Computed properties of Cs4Pb2Cl4IBr3 (Amm2)

Cs4Pb2Cl4IBr3 was modelled from Cs2PbCl2Br2 (I4/mmm; itself a constructed crystal) by replacing 25% of the Br by I in an ordered pattern.

How was it computed?
VASP relaxed the cell in HSE06, with PBE PAW potentials (Cl, Br, I_GW, Cs_sv, Pb_d), a 450 eV cutoff, Gaussian smearing of 0.02 eV, 25% exact exchange screened at 0.2 1/Å, and energies, forces and stresses corrected to twice the k-points along each axis by r2SCAN's change. A copy was also relaxed with r2SCAN (VASP).

Computing times, on virtual CPUs of a shared Intel Xeon server
Method | k-points | One run
HSE06 (VASP) | 2×2×2 | 5.4 min on 8 CPUs
r2SCAN (VASP) | 3×3×3 | 4.5 min on 2 CPUs
LAK (VASP) | 3×3×3 | 11 min on 1 CPU
DD-r2SCANH (VASP) | 2×2×2 | 3.8 min on 8 CPUs
One run is the wall time to compute the 14-atom cell from scratch, at fixed geometry with those k-points, plus any analysis of its bands, orbitals and charges, which differs between methods. One run of DD-r2SCANH (VASP) leaves out the run for its permittivity. Semilocal runs correct the energies, forces and stresses of HSE06 (VASP) for a coarse k-mesh, and a single run's time leaves them out.

Spin-orbit coupling is left out of the properties listed below, though the crystal holds I and Pb. The formation energy's elemental references include the Br2 molecule and the I2 molecule. The HSE06 k-mesh is coarse, which can put its gap about 0.05 eV off.

Where are the atoms?
{"space_group": "Amm2 (No. 38)", "abc_angstrom": [8.049, 8.051, 18.582], "angles": [90, 90, 90], "sites": [["Cl", "8f", 0.2502, 0.2505, 0.4986], ["I", "2a", 0, 0, 0.1694], ["Br", "2b", 0.5, 0, 0.6624], ["Br", "2b", 0.5, 0, 0.3374], ["Br", "2a", 0, 0, 0.8349], ["Cs", "2a", 0, 0, 0.3711], ["Cs", "2b", 0.5, 0, 0.8592], ["Cs", "2b", 0.5, 0, 0.1389], ["Cs", "2a", 0, 0, 0.6383], ["Pb", "2a", 0, 0, 0.995], ["Pb", "2b", 0.5, 0, 0.4992]]}

What does the calculation predict?
Band gap (eV): HSE06 gives 3.34, r2SCAN gives 2.93
Formation energy (eV/atom): HSE06 gives −1.656, r2SCAN gives −1.812
Volume per atom (Å³): HSE06 gives 43.00, r2SCAN gives 42.23
Harmonic-mean electron mass (m_e): r2SCAN gives 0.337

In HSE06 the gap is direct in this ordered cell; the valence edge is mainly Cl p and Pb s; the conduction edge is mainly Pb p. The hybrid DD-r2SCANH in the program VASP disagrees on the band gap, giving 4.50 eV.

What is known of its stability?
At 0 K, the machine-learned potential PET-MAD-S 1.6 finds it unstable, with imaginary vibration at the zone centre (down to 26i cm⁻¹).